Relaxed structures: I-42d AgInSe2(101) on I4/mmm Ba2ZnN2(110)

1 cell of AgInSe2(101) on 1 of Ba2ZnN2(110), with [010] along [1-10]; the film is strained by −2.7% and −4.3% in the plane and +4.4% along its normal. The learned potential PET-MAD placed the film on the substrate, for up to three pairs of terminations. DFT then relaxed up to 6 Å on each side of the interface, with the rest of the substrate held and the rest of the film rigid, and the same atoms of each slab alone.

The interface (10 Ag, 16 Ba, 10 In, 16 N, 20 Se and 8 Zn atoms), relaxed in r2SCAN+rVV10:
80
Lattice="5.863 0 0 -2.9315 6.4571 0 0 0 64" pbc="T T F"
Ba 0 2.092 7.139
Ba 2.933 4.366 7.139
Zn -0.01 6.453 7.166
N 2.927 1.811 7.279
N -0.024 4.637 7.282
Zn 5.858 0 9.963
N -0.006 1.819 9.956
N 2.921 4.638 9.957
Ba 2.93 2.002 10.051
Ba -0.003 4.459 10.053
Zn 2.931 0 12.97
N 2.932 1.824 12.97
Ba 0 2.006 12.97
Ba 2.931 4.451 12.97
N 0 4.633 12.97
Zn 0 0 15.901
N 0 1.824 15.901
Ba 2.931 2.006 15.901
Ba 0 4.451 15.901
N 2.932 4.633 15.901
Zn 2.931 0 18.833
N 2.932 1.824 18.833
Ba 0 2.006 18.833
Ba 2.931 4.451 18.833
N 0 4.633 18.833
Zn 0 0 21.764
N 0 1.824 21.764
Ba 2.931 2.006 21.764
Ba 0 4.451 21.764
N 2.932 4.633 21.764
N 2.94 1.913 24.637
Ba -0.017 2.048 24.613
Zn 2.931 0.082 24.738
Ba 2.927 4.508 24.74
N 0 4.73 24.9
N 0.094 1.498 27.12
Ba 2.848 1.785 27.552
Zn 2.986 6.269 27.74
Ba -0.059 4.07 27.778
N 3.099 4.424 28.093
Se 0.933 6.429 29.924
In 2.656 4.473 30.198
Se 0.974 2.486 30.685
In 2.313 0.595 31.869
Se -2.028 4.98 32.441
Ag -0.177 3.139 32.911
Se 3.859 1.289 33.806
Ag 2.304 5.631 34.483
Se 0.846 3.611 35.28
In 2.368 1.629 35.885
Se -2.082 6.141 36.633
In -0.562 4.194 37.377
Se 3.777 2.213 37.983
Ag 5.365 0.292 38.793
Se 0.857 4.764 39.47
Ag 2.436 2.78 40.148
Se 0.846 0.86 40.956
In -0.563 5.335 41.562
Se 3.781 3.39 42.31
In -0.562 1.443 43.054
Se 0.846 5.919 43.66
Ag 2.433 3.999 44.47
Se 0.857 2.013 45.147
Ag 2.436 0.029 45.825
Se 3.778 4.566 46.633
In -0.563 2.584 47.239
Se 3.781 0.639 47.987
In 2.369 5.149 48.73
Se 0.846 3.168 49.336
Ag 2.433 1.248 50.147
Se -2.075 5.719 50.824
Ag -0.496 3.735 51.502
Se 3.773 1.805 52.327
In 2.364 6.284 52.905
Se 0.899 4.263 53.633
In 2.446 2.358 54.509
Se 1.009 0.203 54.941
Ag -0.887 4.223 55.469
Ag 5.087 1.433 56.13
Se 3.279 2.936 56.87

The slab of I4/mmm Ba2ZnN2(110) alone (16 Ba, 16 N and 8 Zn atoms), relaxed in r2SCAN+rVV10:
40
Lattice="5.863 0 0 -2.9315 6.4571 0 0 0 33.6" pbc="T T F"
Ba 0 2.092 6.571
Ba 2.933 4.366 6.571
Zn -0.01 6.453 6.598
N 2.927 1.811 6.711
N -0.024 4.637 6.714
Zn 5.858 0 9.394
N -0.006 1.819 9.388
N 2.921 4.638 9.389
Ba 2.93 2.002 9.483
Ba -0.003 4.459 9.485
Zn 2.931 0 12.402
N 2.932 1.824 12.402
Ba 0 2.006 12.402
Ba 2.931 4.451 12.402
N 0 4.633 12.402
Zn 0 0 15.333
N 0 1.824 15.333
Ba 2.931 2.006 15.333
Ba 0 4.451 15.333
N 2.932 4.633 15.333
Zn 2.931 0 18.265
N 2.932 1.824 18.265
Ba 0 2.006 18.265
Ba 2.931 4.451 18.265
N 0 4.633 18.265
Zn 0 0 21.196
N 0 1.824 21.196
Ba 2.931 2.006 21.196
Ba 0 4.451 21.196
N 2.932 4.633 21.196
Ba 0.003 1.992 24.125
Ba 2.934 4.462 24.125
N 2.934 1.817 24.203
N 0.002 4.636 24.205
Zn 0.002 6.455 24.192
N 0.004 1.822 26.891
N 2.932 4.628 26.892
Ba 2.935 2.075 27.039
Ba 0.004 4.375 27.04
Zn -2.929 6.453 26.998

The strained slab of I-42d AgInSe2(101) alone (10 Ag, 10 In and 20 Se atoms), relaxed in r2SCAN+rVV10:
40
Lattice="5.863 0 0 -2.9315 6.4571 0 0 0 40.32" pbc="T T F"
Se 3.958 0.02 6.6
Se 0.755 2.366 7.495
In 1.978 4.556 7.877
In 2.333 0.596 8.492
Se -1.876 4.945 9.379
Ag -0.196 2.896 9.848
Se 3.77 1.166 10.613
Ag 2.352 5.607 11.316
Se 0.854 3.602 12.13
In 2.376 1.62 12.736
Se -2.074 6.131 13.484
In -0.554 4.184 14.228
Se 3.785 2.203 14.834
Ag 5.373 0.283 15.644
Se 0.865 4.755 16.321
Ag 2.444 2.771 16.999
Se 0.854 0.851 17.807
In -0.555 5.326 18.413
Se 3.789 3.381 19.16
In -0.554 1.433 19.904
Se 0.854 5.909 20.51
Ag 2.441 3.989 21.32
Se 0.865 2.004 21.997
Ag 2.444 0.02 22.676
Se 3.786 4.557 23.484
In -0.555 2.575 24.089
Se 3.789 0.63 24.837
In 2.377 5.139 25.581
Se 0.854 3.159 26.187
Ag 2.441 1.238 26.997
Se -2.067 5.71 27.674
Ag -0.487 3.726 28.352
Se 3.781 1.795 29.177
In 2.373 6.275 29.756
Se 0.908 4.253 30.484
In 2.454 2.348 31.36
Se 1.017 0.193 31.792
Ag -0.879 4.213 32.32
Ag 5.095 1.424 32.98
Se 3.287 2.927 33.72

The interface (10 Ag, 16 Ba, 10 In, 16 N, 20 Se and 8 Zn atoms), relaxed in r2SCAN+rVV10:
80
Lattice="5.863 0 0 -2.9315 6.4571 0 0 0 64" pbc="T T F"
Ba 0 2.092 7.348
Ba 2.933 4.366 7.347
Zn -0.01 6.453 7.375
N 2.927 1.811 7.487
N -0.024 4.637 7.491
Zn 5.858 0 10.171
N -0.006 1.819 10.164
N 2.921 4.638 10.165
Ba 2.93 2.002 10.259
Ba -0.003 4.459 10.261
Zn 2.931 0 13.178
N 2.932 1.824 13.178
Ba 0 2.006 13.178
Ba 2.931 4.451 13.178
N 0 4.633 13.178
Zn 0 0 16.11
N 0 1.824 16.11
Ba 2.931 2.006 16.11
Ba 0 4.451 16.11
N 2.932 4.633 16.11
Zn 2.931 0 19.041
N 2.932 1.824 19.041
Ba 0 2.006 19.041
Ba 2.931 4.451 19.041
N 0 4.633 19.041
Zn 0 0 21.973
N 0 1.824 21.973
Ba 2.931 2.006 21.973
Ba 0 4.451 21.973
N 2.932 4.633 21.973
Zn 2.93 0.029 24.92
N 2.918 1.848 24.875
Ba -0.016 2.026 24.865
Ba 2.93 4.463 24.92
N 0.02 4.674 24.975
N 0.006 1.759 27.545
Zn -2.9 6.401 27.708
Ba 2.868 1.986 27.785
N 3.03 4.576 27.816
Ba -0.009 4.377 27.894
Ag -0.188 1.609 29.834
Ag 3.02 4.811 30.049
Se 3.612 0.035 30.22
Se 1.077 3.005 31.525
In 2.287 0.811 32.234
Se -2.244 5.261 32.623
In -0.627 3.422 33.462
Se 3.838 1.375 34.199
Ag 2.38 5.805 34.922
Se 0.803 3.82 35.599
Ag 2.382 1.836 36.277
Se -2.139 6.373 37.085
In -0.617 4.391 37.691
Se 3.728 2.446 38.439
In 5.247 0.498 39.183
Se 0.792 4.975 39.789
Ag 2.38 3.054 40.599
Se 0.803 1.069 41.276
Ag -0.549 5.542 41.954
Se 3.724 3.622 42.762
In -0.617 1.64 43.367
Se 0.796 6.152 44.116
In 2.315 4.205 44.859
Se 0.792 2.224 45.465
Ag 2.38 0.303 46.275
Se -2.128 4.775 46.953
Ag -0.549 2.791 47.631
Se 3.724 0.871 48.439
In 2.314 5.346 49.044
Se 0.796 3.401 49.792
In 2.315 1.454 50.536
Se -2.139 5.93 51.142
Ag -0.64 3.927 51.966
Se 3.713 1.907 52.66
Ag 5.602 0.177 53.426
Se 1.003 4.576 53.897
In 2.28 2.466 54.782
In -1.012 4.971 55.39
Se 0.693 0.701 55.779
Se 3.91 3.04 56.668

The strained slab of I-42d AgInSe2(101) alone (10 Ag, 10 In and 20 Se atoms), relaxed in r2SCAN+rVV10:
40
Lattice="5.863 0 0 -2.9315 6.4571 0 0 0 40.32" pbc="T T F"
Se 3.237 0.138 6.604
Ag 5.043 1.641 7.345
Ag 2.005 5.306 8
Se 0.964 2.878 8.526
In 2.398 0.719 8.961
Se -2.077 5.268 9.84
In -0.608 3.251 10.564
Se 3.726 1.274 11.145
Ag 2.391 5.8 11.971
Se 0.814 3.815 12.648
Ag 2.393 1.83 13.326
Se -2.128 6.368 14.134
In -0.606 4.386 14.74
Se 3.739 2.44 15.488
In 5.258 0.493 16.232
Se 0.803 4.969 16.837
Ag 2.391 3.049 17.648
Se 0.814 1.064 18.325
Ag -0.538 5.537 19.003
Se 3.735 3.617 19.811
In -0.606 1.635 20.416
Se 0.807 6.147 21.164
In 2.326 4.199 21.908
Se 0.803 2.218 22.514
Ag 2.391 0.298 23.324
Se -2.117 4.77 24.001
Ag -0.538 2.786 24.68
Se 3.735 0.866 25.488
In 2.326 5.341 26.093
Se 0.807 3.396 26.841
In 2.326 1.448 27.585
Se -2.128 5.925 28.191
Ag -0.629 3.921 29.014
Se 3.724 1.902 29.708
Ag 5.613 0.172 30.475
Se 1.014 4.571 30.946
In 2.291 2.46 31.831
In -1.001 4.966 32.439
Se 0.704 0.696 32.828
Se 3.921 3.034 33.716
